Relaxed structures from a DFT study of a vacancy of Ga in free-standing monolayer GaSe

They can include metastable forms and reference structures, such as a clean host or a free molecule. Learned potentials proposed many of the starting structures, and made any amorphous part.

A slab (Ga71Se72, charge +1), relaxed in r2SCAN+rVV10:
143
Lattice="22.5035 0 0 -11.2517 19.4886 0 0 0 21" pbc="T T F"
Se 11.103 15.004 7.709
Se 13.15 11.816 7.929
Se -7.274 15.015 7.852
Se 7.415 15.103 7.913
Se 9.342 18.467 7.875
Se -5.553 11.818 8.049
Se 9.315 11.827 7.974
Se 5.561 18.429 8.022
Se 15.024 2.18 8.146
Se 13.132 5.398 8.13
Se 7.45 8.591 8.119
Se 11.235 8.611 8.067
Se 15.034 8.606 8.086
Se 1.852 11.847 8.142
Se 5.571 11.839 8.071
Se -1.853 11.854 8.134
Se -0.014 15.14 8.119
Se 3.699 15.132 8.06
Se -3.72 15.152 8.099
Se 1.835 18.414 8.113
Se 11.228 2.17 8.153
Se 18.853 2.228 8.216
Se 9.339 5.387 8.155
Se 16.921 5.392 8.194
Se -3.692 8.563 8.184
Se 3.699 8.551 8.224
Se -1.917 18.42 8.166
Se -5.703 18.456 8.2
Se 7.432 2.163 8.254
Se 5.548 5.334 8.28
Se 0.01 8.549 8.267
Ga 13.142 15.92 8.327
Se 3.594 2.053 8.423
Se 1.808 5.21 8.43
Se -1.783 5.257 8.356
Ga 9.276 16.377 8.909
Ga 11.236 12.878 9.035
Ga 15.022 12.848 9.114
Ga 7.461 12.99 9.141
Ga 5.604 16.25 9.139
Ga 7.547 19.427 9.115
Ga 9.348 9.699 9.214
Ga 13.131 9.683 9.193
Ga 3.733 12.977 9.246
Ga 11.244 0.006 9.307
Ga 9.369 3.246 9.344
Ga 13.132 3.241 9.3
Ga 16.907 3.223 9.345
Ga 7.475 6.461 9.341
Ga 11.244 6.47 9.278
Ga 15.013 6.466 9.299
Ga 5.596 9.705 9.292
Ga 16.907 9.67 9.266
Ga -3.725 12.963 9.25
Ga 0.004 12.974 9.293
Ga -1.855 16.239 9.296
Ga 1.868 16.241 9.259
Ga -5.561 16.262 9.253
Ga 3.742 19.478 9.259
Se 0.034 1.52 9.412
Ga -3.707 6.417 9.399
Ga -1.862 9.706 9.351
Ga 1.866 9.712 9.369
Ga -3.754 19.487 9.38
Ga 5.56 3.194 9.472
Ga -0.003 6.436 9.538
Ga 3.697 6.424 9.468
Se -9.471 17.868 9.576
Ga 20.593 3.162 9.669
Ga -7.348 19.471 9.675
Ga 1.88 3.157 9.803
Ga 9.37 16.333 11.327
Ga 11.285 13.027 11.459
Ga 14.969 13.023 11.538
Ga 18.7 0.074 11.551
Ga 9.392 9.79 11.644
Ga 13.125 9.758 11.627
Ga 7.522 13.065 11.57
Ga 5.642 16.279 11.576
Ga 11.275 0.014 11.738
Ga 15.011 0.01 11.692
Ga -0.021 0.512 11.715
Ga 13.129 3.258 11.732
Ga 11.257 6.513 11.711
Ga 14.993 6.51 11.73
Ga 5.651 9.799 11.721
Ga 16.853 9.779 11.695
Ga -3.749 13.013 11.678
Ga 0.008 13.013 11.726
Ga 3.767 13.025 11.677
Ga -5.577 16.309 11.688
Ga -1.851 16.256 11.728
Ga 1.894 16.258 11.691
Ga 7.526 0.012 11.822
Ga 9.402 3.27 11.774
Ga 16.866 3.258 11.78
Ga -3.771 6.543 11.834
Ga 7.527 6.543 11.77
Ga -1.884 9.778 11.781
Ga 1.885 9.786 11.798
Ga -9.372 16.656 11.752
Ga 5.644 3.297 11.913
Ga 3.757 6.557 11.9
Ga -0.009 6.543 11.972
Ga 3.88 0.165 12.085
Ga 20.532 3.396 12.073
Ga 1.953 3.399 12.204
Se 11.284 15.296 12.471
Se 9.478 18.522 12.51
Se -7.583 15.272 12.622
Se 9.436 12.021 12.707
Se 13.106 11.983 12.709
Se 7.599 15.265 12.672
Se 11.26 8.717 12.817
Se 14.972 8.711 12.846
Se -5.694 11.999 12.787
Se 5.69 11.997 12.815
Se 3.805 15.196 12.809
Se 5.667 18.406 12.795
Se 11.271 2.173 12.913
Se 14.982 2.159 12.895
Se 9.402 5.449 12.915
Se 13.119 5.435 12.886
Se 16.84 5.437 12.938
Se -3.803 8.747 12.926
Se 7.547 8.742 12.873
Se -1.896 11.965 12.891
Se 1.901 11.975 12.897
Se -3.763 15.168 12.851
Se 0.021 15.177 12.877
Se -1.836 18.402 12.918
Se 1.9 18.407 12.874
Se 18.667 2.107 12.993
Se 7.553 2.179 12.976
Se 5.682 5.492 13.006
Se -0.008 8.764 13.004
Se 3.798 8.764 12.962
Se -9.471 18.735 12.974
Se -5.543 18.36 13.052
Se -1.945 5.568 13.161
Se 1.909 5.598 13.222
Se 3.874 2.274 13.291
Se -0.047 2.367 13.256

A slab (Ga71Se72, charge +1), relaxed in rev-vdW-DF2:
143
Lattice="22.7553 0 0 -11.3777 19.7067 0 0 0 21" pbc="T T F"
Se 11.227 15.17 7.672
Se -7.352 15.184 7.823
Se 9.458 18.687 7.846
Se 13.297 11.948 7.898
Se 9.421 11.963 7.941
Se 7.503 15.278 7.882
Se 11.361 8.707 8.035
Se -5.616 11.952 8.016
Se 5.635 11.974 8.037
Se 3.742 15.303 8.027
Se 5.625 18.636 7.988
Se 11.354 2.194 8.121
Se 15.192 2.205 8.114
Se 9.444 5.447 8.123
Se 13.278 5.458 8.098
Se 7.533 8.689 8.086
Se 15.201 8.702 8.055
Se -1.874 11.987 8.1
Se 1.873 11.981 8.108
Se -3.765 15.323 8.067
Se -0.014 15.311 8.086
Se -1.938 18.627 8.134
Se 1.856 18.621 8.081
Se 7.514 2.187 8.222
Se 19.064 2.256 8.184
Se 5.61 5.394 8.248
Se 17.11 5.451 8.163
Se 0.009 8.644 8.234
Se 3.74 8.647 8.192
Se -3.734 8.659 8.151
Se -5.769 18.663 8.175
Se -1.802 5.313 8.329
Ga 13.29 16.104 8.311
Se 3.631 2.074 8.398
Se 1.826 5.264 8.402
Ga 9.389 16.569 8.888
Ga 11.364 13.023 9.026
Ga 15.188 12.991 9.104
Ga 7.546 13.139 9.127
Ga 5.667 16.434 9.126
Ga 7.633 19.647 9.093
Ga 9.454 9.809 9.2
Ga 13.277 9.79 9.181
Ga -3.767 13.108 9.236
Ga 3.775 13.123 9.232
Ga -5.625 16.445 9.247
Ga 1.889 16.423 9.245
Ga 3.784 19.697 9.246
Ga 11.371 0.007 9.294
Ga 9.473 3.282 9.331
Ga 13.279 3.277 9.288
Ga 17.095 3.26 9.334
Ga 7.558 6.534 9.328
Ga 11.37 6.542 9.266
Ga 15.181 6.538 9.287
Ga -1.882 9.814 9.337
Ga 5.659 9.815 9.278
Ga 17.096 9.779 9.252
Ga 0.004 13.12 9.279
Ga -1.877 16.422 9.282
Ga 7.582 -0.001 9.369
Se 0.033 1.516 9.396
Ga 19.007 6.488 9.386
Ga 1.887 9.821 9.355
Ga 5.621 3.229 9.46
Ga -0.003 6.507 9.525
Ga 3.737 6.493 9.455
Se -9.598 18.071 9.588
Ga 20.825 3.191 9.664
Ga -7.43 19.687 9.676
Ga 1.894 3.185 9.797
Ga 9.479 16.52 11.335
Ga 11.411 13.178 11.477
Ga 18.91 0.075 11.557
Ga 13.271 9.867 11.641
Ga 7.605 13.214 11.583
Ga 15.137 13.169 11.555
Ga 5.705 16.463 11.589
Ga 15.179 0.01 11.705
Ga -0.027 0.509 11.732
Ga 13.277 3.294 11.746
Ga 11.383 6.586 11.725
Ga 15.16 6.583 11.745
Ga 5.713 9.909 11.733
Ga 9.497 9.9 11.657
Ga 17.042 9.887 11.708
Ga -3.79 13.157 11.691
Ga 0.008 13.159 11.738
Ga 3.809 13.172 11.689
Ga -1.872 16.438 11.741
Ga 1.915 16.44 11.704
Ga -5.641 16.49 11.708
Ga 7.611 0.014 11.838
Ga 11.402 0.014 11.751
Ga 9.507 3.307 11.788
Ga 17.055 3.295 11.796
Ga -3.814 6.616 11.848
Ga 7.611 6.616 11.784
Ga -1.905 9.887 11.793
Ga 1.905 9.896 11.81
Ga -9.478 16.83 11.783
Ga 5.707 3.334 11.928
Ga 3.799 6.63 11.914
Ga -0.009 6.618 11.985
Ga 3.92 0.162 12.114
Ga 20.764 3.429 12.096
Ga 1.971 3.435 12.223
Se 11.402 15.465 12.522
Se 9.577 18.728 12.551
Se 13.252 12.117 12.742
Se 9.54 12.155 12.739
Se -7.663 15.438 12.67
Se 7.685 15.438 12.702
Se -5.756 12.132 12.819
Se 5.753 12.132 12.847
Se 3.848 15.366 12.841
Se 5.73 18.614 12.826
Se 11.397 2.198 12.946
Se 15.15 2.183 12.929
Se 9.507 5.511 12.948
Se 13.265 5.496 12.92
Se 7.631 8.84 12.905
Se 11.385 8.814 12.851
Se 15.14 8.809 12.879
Se -1.917 12.098 12.923
Se 1.923 12.109 12.928
Se -3.803 15.337 12.885
Se 0.021 15.347 12.909
Se 1.922 18.614 12.906
Se 18.873 2.129 13.027
Se 7.639 2.204 13.01
Se 17.028 5.498 12.972
Se 5.746 5.553 13.04
Se -3.845 8.844 12.958
Se -0.008 8.863 13.037
Se 3.84 8.862 12.993
Se -1.856 18.609 12.95
Se -9.581 18.939 13.016
Se -5.601 18.565 13.09
Se -1.967 5.63 13.194
Se 3.918 2.299 13.328
Se -0.047 2.386 13.295
Se 1.929 5.662 13.257

A slab (Ga71Se72, net moment 1 μB), relaxed in rev-vdW-DF2:
143
Lattice="22.7553 0 0 -11.3777 19.7067 0 0 0 21" pbc="T T F"
Se -7.511 15.241 7.875
Se -9.4 18.563 7.911
Se -5.578 18.59 7.877
Se 3.784 2.279 7.996
Se -3.739 15.296 8.014
Se 11.295 15.288 7.994
Se 7.605 2.207 8.06
Se 11.41 2.192 8.109
Se 5.69 5.497 8.1
Se 9.49 5.48 8.102
Se 13.294 5.462 8.132
Se -3.768 8.707 8.139
Se 11.377 8.747 8.102
Se 15.184 8.728 8.108
Se 3.789 8.756 8.123
Se 7.583 8.759 8.109
Se -5.662 11.991 8.061
Se -1.871 12.013 8.093
Se 1.908 12.036 8.122
Se 5.688 12.047 8.123
Se 9.461 12.029 8.099
Se 13.269 12.015 8.059
Se 0.038 15.32 8.093
Se -1.839 18.614 8.062
Se 1.953 18.616 8.139
Se 15.216 2.183 8.183
Se -1.862 5.383 8.238
Se 17.095 5.437 8.183
Se 1.879 5.456 8.165
Se 0.004 8.725 8.155
Se 3.823 15.34 8.154
Se 7.592 15.35 8.163
Se 5.785 18.627 8.236
Se 19.019 2.157 8.263
Se 0.052 2.029 8.504
Se 9.645 18.646 8.501
Ga 3.915 0.01 8.996
Ga 13.326 16.307 8.995
Ga -5.672 16.412 9.102
Ga 5.69 3.286 9.232
Ga -7.567 13.123 9.187
Ga -3.779 13.122 9.232
Ga 11.376 13.134 9.231
Ga -1.876 16.417 9.232
Ga -3.772 19.697 9.187
Ga 11.408 0.001 9.283
Ga 9.497 3.285 9.266
Ga 13.293 3.279 9.32
Ga 3.793 6.569 9.304
Ga 7.59 6.571 9.285
Ga 11.386 6.564 9.291
Ga 15.184 6.555 9.32
Ga -1.89 9.841 9.308
Ga 1.899 9.849 9.31
Ga 9.481 9.847 9.285
Ga 13.281 9.839 9.266
Ga 17.08 9.825 9.283
Ga 5.69 9.853 9.295
Ga 0.007 13.133 9.282
Ga 3.797 13.138 9.31
Ga 7.585 13.137 9.303
Ga 1.91 16.423 9.308
Ga 1.978 3.303 9.404
Ga 17.099 3.265 9.398
Ga -3.77 6.536 9.36
Ga 0.008 6.553 9.373
Ga 9.505 16.341 9.401
Ga 5.706 16.423 9.372
Ga 3.833 19.703 9.36
Ga 18.994 0.023 9.535
Ga 20.854 3.244 9.537
Ga -11.01 19.491 9.526
Ga 3.74 0.054 11.43
Ga 13.201 16.436 11.429
Ga -7.62 13.205 11.649
Ga -5.731 16.446 11.564
Ga -3.868 19.703 11.65
Ga 11.342 0.003 11.74
Ga 5.651 3.267 11.695
Ga 9.469 3.28 11.723
Ga 7.579 6.564 11.742
Ga 11.373 6.571 11.75
Ga 9.482 9.86 11.742
Ga 13.271 9.865 11.723
Ga 17.046 9.883 11.74
Ga -0.017 13.147 11.741
Ga -3.813 13.158 11.688
Ga 11.373 13.177 11.694
Ga -1.925 16.43 11.688
Ga 13.264 3.284 11.778
Ga -3.799 6.589 11.818
Ga -0.005 6.578 11.835
Ga 3.781 6.569 11.763
Ga 15.166 6.577 11.777
Ga -1.91 9.872 11.765
Ga 1.892 9.862 11.767
Ga 5.687 9.854 11.753
Ga 3.783 13.137 11.767
Ga 7.579 13.148 11.762
Ga 1.873 16.425 11.765
Ga 5.679 16.422 11.835
Se -10.025 18.921 11.819
Ga 3.773 19.702 11.818
Ga 1.84 3.273 11.86
Ga 17.076 3.279 11.859
Ga 9.464 16.474 11.858
Ga -1.886 3.283 11.991
Ga 7.593 19.699 11.99
Se -7.666 15.458 12.747
Se -5.844 18.616 12.747
Se -3.865 15.369 12.818
Se 3.787 2.092 12.861
Se 7.552 2.167 12.856
Se 11.346 2.186 12.927
Se 5.68 5.446 12.907
Se 9.471 5.465 12.917
Se 13.259 5.482 12.946
Se 3.793 8.765 12.941
Se 7.586 8.757 12.925
Se 11.38 8.771 12.917
Se 15.157 8.787 12.927
Se 5.684 12.039 12.941
Se -5.734 12.112 12.862
Se -1.932 12.079 12.911
Se 1.875 12.055 12.938
Se 9.501 12.064 12.906
Se 13.277 12.082 12.856
Se -0.049 15.34 12.911
Se 11.459 15.378 12.86
Se -1.979 18.616 12.862
Se 1.839 18.609 12.95
Se -0.001 2.172 13.003
Se 15.138 2.192 12.989
Se -1.913 5.546 13.045
Se 1.912 5.501 12.998
Se 17.048 5.5 12.989
Se -3.819 8.81 12.95
Se -0.009 8.796 12.962
Se 3.756 15.316 12.962
Se 7.57 15.3 12.997
Se 5.62 18.59 13.046
Se 9.497 18.62 13.001
Se 18.924 2.212 13.125

A slab (Ga71Se72, charge -1), relaxed in rev-vdW-DF2:
143
Lattice="22.7553 0 0 -11.3777 19.7067 0 0 0 21" pbc="T T F"
Se -7.527 15.254 7.885
Se -5.596 18.598 7.884
Se 3.775 2.284 7.999
Se -3.753 15.305 8.014
Se 11.287 15.296 8.001
Se -9.42 18.576 7.962
Se 7.603 2.208 8.053
Se 11.413 2.192 8.098
Se 1.874 5.458 8.148
Se 5.686 5.499 8.091
Se 9.492 5.479 8.088
Se 13.3 5.459 8.119
Se -3.77 8.709 8.13
Se 0 8.725 8.149
Se 11.378 8.747 8.088
Se 15.186 8.727 8.097
Se 3.784 8.76 8.107
Se 7.582 8.761 8.09
Se -5.669 11.998 8.056
Se -1.878 12.019 8.084
Se 1.902 12.04 8.111
Se 9.459 12.034 8.092
Se 13.266 12.019 8.053
Se 5.683 12.051 8.108
Se 0.03 15.324 8.084
Se -1.847 18.617 8.056
Se 1.951 18.617 8.131
Se 15.225 2.177 8.176
Se -1.856 5.384 8.221
Se 17.105 5.433 8.176
Se 3.822 15.345 8.151
Se 7.589 15.355 8.151
Se 5.787 18.622 8.223
Se 19.034 2.148 8.258
Se 0.061 2.032 8.526
Se 9.649 18.637 8.528
Ga 3.903 0.027 9.025
Ga 13.306 16.314 9.027
Ga -5.688 16.422 9.107
Ga 5.68 3.285 9.226
Ga -7.574 13.133 9.185
Ga -3.785 13.128 9.224
Ga 11.372 13.145 9.228
Ga -1.884 16.421 9.224
Ga -3.783 19.7 9.184
Ga 11.407 0 9.272
Ga 9.497 3.283 9.253
Ga 13.303 3.272 9.307
Ga 15.196 6.549 9.306
Ga 3.779 6.569 9.292
Ga 7.586 6.572 9.267
Ga 11.39 6.562 9.274
Ga -5.674 9.827 9.272
Ga -1.892 9.842 9.299
Ga 13.283 9.841 9.253
Ga 1.894 9.85 9.298
Ga 5.685 9.856 9.276
Ga 9.479 9.851 9.268
Ga 0.002 13.137 9.271
Ga 3.794 13.141 9.299
Ga 7.579 13.15 9.294
Ga 1.908 16.424 9.3
Ga 1.979 3.319 9.443
Ga 17.123 3.252 9.388
Ga -3.754 6.53 9.352
Ga 0.007 6.545 9.375
Ga 9.493 16.333 9.446
Ga 5.714 16.428 9.377
Ga 3.846 19.692 9.354
Ga 18.993 0.02 9.56
Ga 20.857 3.249 9.559
Ga -11.038 19.511 9.594
Ga 3.71 0.066 11.456
Ga 13.176 16.46 11.458
Ga 7.498 -0.001 11.647
Ga -7.628 13.213 11.648
Ga -5.746 16.455 11.57
Ga 11.342 0.001 11.729
Ga 5.643 3.269 11.689
Ga 9.472 3.279 11.709
Ga 7.577 6.566 11.723
Ga 11.379 6.568 11.732
Ga -5.707 9.884 11.728
Ga 5.681 9.858 11.732
Ga 9.48 9.862 11.724
Ga 13.274 9.864 11.709
Ga -3.82 13.163 11.68
Ga -0.023 13.151 11.729
Ga 11.368 13.185 11.69
Ga -1.932 16.433 11.68
Ga 13.279 3.276 11.763
Ga -3.777 6.582 11.812
Ga -0.003 6.571 11.838
Ga 3.77 6.582 11.752
Ga 15.18 6.568 11.763
Ga -1.912 9.875 11.756
Ga 1.887 9.865 11.756
Ga 3.778 13.14 11.756
Ga 7.562 13.15 11.754
Ga 1.87 16.425 11.757
Ga 5.685 16.424 11.84
Ga 3.789 19.686 11.813
Ga 1.823 3.303 11.897
Ga 17.111 3.259 11.851
Ga 9.429 16.476 11.899
Se -10.021 18.923 11.875
Ga -1.829 3.262 12.008
Ga 7.638 19.66 12.009
Se 7.558 2.175 12.845
Se 13.274 12.073 12.846
Se -3.87 15.372 12.81
Se -7.672 15.456 12.754
Se -5.845 18.623 12.753
Se 3.797 2.115 12.87
Se 11.353 2.188 12.911
Se 5.683 5.457 12.886
Se 9.474 5.467 12.897
Se 13.265 5.479 12.927
Se -3.823 8.814 12.935
Se -0.013 8.805 12.949
Se 3.798 8.778 12.922
Se 7.585 8.758 12.902
Se 11.381 8.768 12.897
Se 15.16 8.781 12.91
Se 5.674 12.028 12.923
Se -5.739 12.113 12.851
Se -1.938 12.085 12.899
Se 1.868 12.059 12.923
Se 9.493 12.056 12.887
Se -0.057 15.342 12.899
Se 11.445 15.36 12.872
Se -1.982 18.62 12.851
Se 1.833 18.61 12.936
Se 0.038 2.191 13.025
Se 15.15 2.187 12.971
Se 1.929 5.542 13.009
Se 17.059 5.493 12.97
Se -1.911 5.551 13.048
Se 3.745 15.315 12.95
Se 7.542 15.265 13.011
Se 5.615 18.587 13.049
Se 9.499 18.579 13.028
Se 18.947 2.199 13.116

A slab (Ga71Se72, charge -2, net moment 1 μB), relaxed in r2SCAN+rVV10:
143
Lattice="22.5035 0 0 -11.2517 19.4886 0 0 0 21" pbc="T T F"
Se 3.743 2.162 8.109
Se 7.499 2.162 8.149
Se 11.252 2.165 8.148
Se 15.005 2.162 8.149
Se 18.76 2.163 8.108
Se -1.879 5.435 8.108
Se 1.88 5.435 8.109
Se 5.621 5.413 8.149
Se 9.375 5.413 8.149
Se 13.128 5.413 8.149
Se 16.882 5.413 8.149
Se -3.753 8.667 8.145
Se 0 8.669 8.147
Se 3.753 8.668 8.145
Se 7.5 8.662 8.148
Se 11.252 8.663 8.149
Se 15.003 8.662 8.148
Se -5.621 11.903 8.144
Se -1.873 11.911 8.143
Se 1.873 11.911 8.143
Se 5.621 11.903 8.144
Se 9.374 11.913 8.147
Se 13.129 11.913 8.148
Se -7.483 15.141 8.104
Se 7.483 15.141 8.104
Se -3.743 15.153 8.145
Se 0 15.155 8.143
Se 3.743 15.153 8.145
Se 11.252 15.165 8.103
Se -5.602 18.399 8.107
Se -1.868 18.405 8.144
Se 1.868 18.405 8.144
Se 5.602 18.399 8.106
Se 0 2.055 8.282
Se -9.463 18.456 8.261
Se 9.462 18.455 8.259
Ga -1.811 3.218 9.243
Ga 1.811 3.218 9.244
Ga -9.37 16.311 9.235
Ga 9.37 16.312 9.235
Ga -7.561 19.447 9.238
Ga 7.561 19.447 9.237
Ga 5.579 3.221 9.287
Ga 9.367 3.24 9.302
Ga 13.137 3.24 9.302
Ga 16.924 3.221 9.286
Ga -3.723 6.486 9.292
Ga 0 6.473 9.277
Ga 3.724 6.486 9.293
Ga 7.489 6.492 9.302
Ga 11.252 6.496 9.303
Ga 15.015 6.492 9.302
Ga -5.621 9.746 9.303
Ga -1.875 9.743 9.3
Ga 1.875 9.743 9.3
Ga 5.622 9.746 9.303
Ga 9.374 9.757 9.301
Ga 13.129 9.757 9.301
Ga -7.495 13.02 9.29
Ga -3.751 12.993 9.299
Ga 0 12.992 9.301
Ga 3.751 12.993 9.298
Ga 7.496 13.02 9.29
Ga 11.252 13.047 9.283
Ga -1.876 16.241 9.299
Ga 1.876 16.241 9.299
Ga -5.646 16.252 9.274
Ga 5.646 16.252 9.273
Ga -3.771 19.47 9.292
Ga 0 19.484 9.303
Ga 3.772 19.47 9.291
Ga 0 0.006 11.271
Ga 3.761 -0.001 11.665
Ga 18.743 -0.001 11.665
Ga 5.594 3.23 11.719
Ga 9.369 3.241 11.732
Ga 13.135 3.241 11.732
Ga 16.909 3.23 11.719
Ga -1.88 3.259 11.67
Ga 1.881 3.259 11.67
Ga -3.731 6.488 11.726
Ga 0 6.476 11.716
Ga 3.73 6.488 11.726
Ga 7.491 6.494 11.732
Ga 11.252 6.497 11.735
Ga 15.013 6.494 11.732
Ga -5.623 9.747 11.733
Ga -1.875 9.743 11.73
Ga 1.875 9.743 11.731
Ga 5.623 9.747 11.733
Ga 9.374 9.755 11.731
Ga 13.13 9.755 11.731
Ga -7.499 13.015 11.723
Ga -3.752 12.994 11.729
Ga 0 12.993 11.733
Ga 3.752 12.994 11.729
Ga 7.499 13.015 11.723
Ga 11.252 13.03 11.716
Ga -9.37 16.234 11.663
Ga -1.877 16.241 11.73
Ga 1.877 16.241 11.729
Ga 9.37 16.234 11.662
Ga -5.643 16.251 11.713
Ga 5.644 16.251 11.712
Ga -3.768 19.475 11.725
Ga 0 19.485 11.733
Ga 3.768 19.476 11.724
Se 0 2.127 12.738
Se -9.412 18.427 12.732
Se 9.413 18.427 12.732
Se 3.739 2.158 12.88
Se 7.494 2.162 12.879
Se 11.252 2.165 12.891
Se 15.01 2.161 12.879
Se 18.764 2.158 12.88
Se -1.871 5.416 12.896
Se 1.871 5.416 12.897
Se 5.619 5.409 12.879
Se 9.374 5.412 12.889
Se 13.13 5.412 12.889
Se 16.885 5.409 12.879
Se -3.75 8.662 12.889
Se 0 8.658 12.878
Se 3.751 8.662 12.889
Se 7.501 8.662 12.891
Se 11.252 8.665 12.888
Se 15.002 8.662 12.891
Se -5.626 11.911 12.888
Se -1.875 11.911 12.89
Se 1.875 11.911 12.891
Se 5.626 11.911 12.888
Se 9.377 11.92 12.877
Se 13.126 11.92 12.877
Se -7.499 15.162 12.891
Se -3.755 15.16 12.877
Se 0 15.157 12.89
Se 3.755 15.161 12.877
Se 7.499 15.162 12.891
Se 11.252 15.174 12.875
Se -5.627 18.401 12.893
Se -1.876 18.405 12.888
Se 1.876 18.405 12.888
Se 5.628 18.402 12.892

A slab (Ga71Se72, charge -2, net moment 1 μB), relaxed in rev-vdW-DF2:
143
Lattice="22.7553 0 0 -11.3777 19.7067 0 0 0 21" pbc="T T F"
Se 3.781 2.183 8.07
Se 7.577 2.184 8.105
Se 11.378 2.189 8.095
Se 15.178 2.184 8.105
Se 18.974 2.184 8.07
Se -1.892 5.487 8.064
Se 1.892 5.487 8.065
Se 5.68 5.47 8.105
Se 9.478 5.472 8.098
Se 13.277 5.473 8.098
Se 17.075 5.47 8.105
Se -3.793 8.76 8.097
Se 0 8.76 8.104
Se 3.793 8.761 8.097
Se 7.584 8.759 8.095
Se 11.378 8.762 8.098
Se 15.171 8.759 8.095
Se -5.687 12.041 8.097
Se -1.895 12.044 8.093
Se 1.895 12.044 8.093
Se 5.687 12.042 8.097
Se 9.481 12.053 8.105
Se 13.275 12.053 8.105
Se -7.571 15.325 8.064
Se -3.791 15.327 8.103
Se 0 15.326 8.093
Se 3.791 15.327 8.103
Se 7.572 15.325 8.064
Se 11.378 15.34 8.069
Se -5.68 18.601 8.064
Se -1.894 18.611 8.097
Se 1.894 18.611 8.097
Se 5.68 18.602 8.063
Se 0 2.058 8.354
Se -9.596 18.678 8.354
Se 9.595 18.677 8.352
Ga -1.876 3.283 9.276
Ga 1.876 3.283 9.277
Ga 5.641 3.257 9.27
Ga 9.471 3.275 9.271
Ga 13.284 3.275 9.271
Ga 17.114 3.257 9.27
Ga 0 6.545 9.267
Ga -3.763 6.556 9.269
Ga 3.763 6.556 9.269
Ga 7.572 6.565 9.271
Ga 11.378 6.569 9.27
Ga 15.183 6.565 9.271
Ga -5.685 9.855 9.272
Ga -1.896 9.853 9.271
Ga 1.896 9.853 9.272
Ga 5.686 9.855 9.272
Ga 9.478 9.867 9.271
Ga 13.277 9.867 9.271
Ga -3.793 13.138 9.271
Ga 0 13.138 9.271
Ga 3.793 13.138 9.271
Ga -7.581 13.17 9.269
Ga 7.581 13.17 9.269
Ga 11.378 13.193 9.27
Ga -9.473 16.44 9.276
Ga -5.709 16.434 9.267
Ga -1.897 16.422 9.272
Ga 1.897 16.422 9.271
Ga 5.709 16.434 9.266
Ga 9.473 16.441 9.275
Ga -7.596 19.69 9.276
Ga -3.818 19.688 9.269
Ga 0 19.703 9.272
Ga 3.818 19.688 9.269
Ga 7.596 19.69 9.275
Ga 0 0 10.498
Ga -1.875 3.284 11.727
Ga 1.876 3.284 11.727
Ga 5.641 3.257 11.731
Ga 9.472 3.275 11.727
Ga 13.284 3.275 11.728
Ga 17.114 3.257 11.731
Ga 0 6.545 11.734
Ga -3.764 6.556 11.731
Ga 3.764 6.556 11.731
Ga 7.572 6.565 11.727
Ga 11.378 6.569 11.728
Ga 15.183 6.565 11.728
Ga -5.685 9.855 11.728
Ga -1.896 9.852 11.728
Ga 1.896 9.853 11.729
Ga 5.685 9.855 11.728
Ga 9.478 9.866 11.727
Ga 13.277 9.866 11.728
Ga -3.793 13.138 11.728
Ga 0 13.138 11.729
Ga 3.793 13.138 11.728
Ga -7.582 13.169 11.73
Ga 7.582 13.169 11.73
Ga 11.378 13.193 11.731
Ga -9.472 16.44 11.726
Ga -5.709 16.434 11.734
Ga -1.897 16.423 11.728
Ga 1.897 16.423 11.728
Ga 5.709 16.434 11.734
Ga 9.472 16.441 11.725
Ga -7.596 19.689 11.726
Ga -3.818 19.688 11.731
Ga 0 19.703 11.728
Ga 3.818 19.688 11.73
Ga 7.596 19.689 11.725
Se 0 2.058 12.648
Se -9.596 18.678 12.646
Se 9.596 18.678 12.646
Se 3.782 2.183 12.932
Se 7.578 2.185 12.894
Se 11.378 2.189 12.904
Se 15.177 2.185 12.894
Se 18.973 2.183 12.932
Se -1.892 5.488 12.936
Se 1.892 5.488 12.937
Se 5.681 5.47 12.894
Se 9.478 5.472 12.901
Se 13.277 5.472 12.901
Se 17.074 5.47 12.894
Se -3.793 8.76 12.902
Se 0 8.76 12.896
Se 3.793 8.761 12.902
Se 7.585 8.759 12.904
Se 11.378 8.762 12.901
Se 15.171 8.759 12.904
Se -5.688 12.042 12.902
Se -1.895 12.044 12.906
Se 1.895 12.044 12.907
Se 5.688 12.042 12.902
Se 9.481 12.052 12.894
Se 13.275 12.052 12.894
Se -7.571 15.324 12.936
Se -3.791 15.327 12.896
Se 0 15.326 12.907
Se 3.791 15.327 12.896
Se 7.571 15.324 12.936
Se 11.378 15.34 12.932
Se -5.679 18.601 12.936
Se -1.894 18.612 12.902
Se 1.894 18.612 12.902
Se 5.679 18.602 12.936
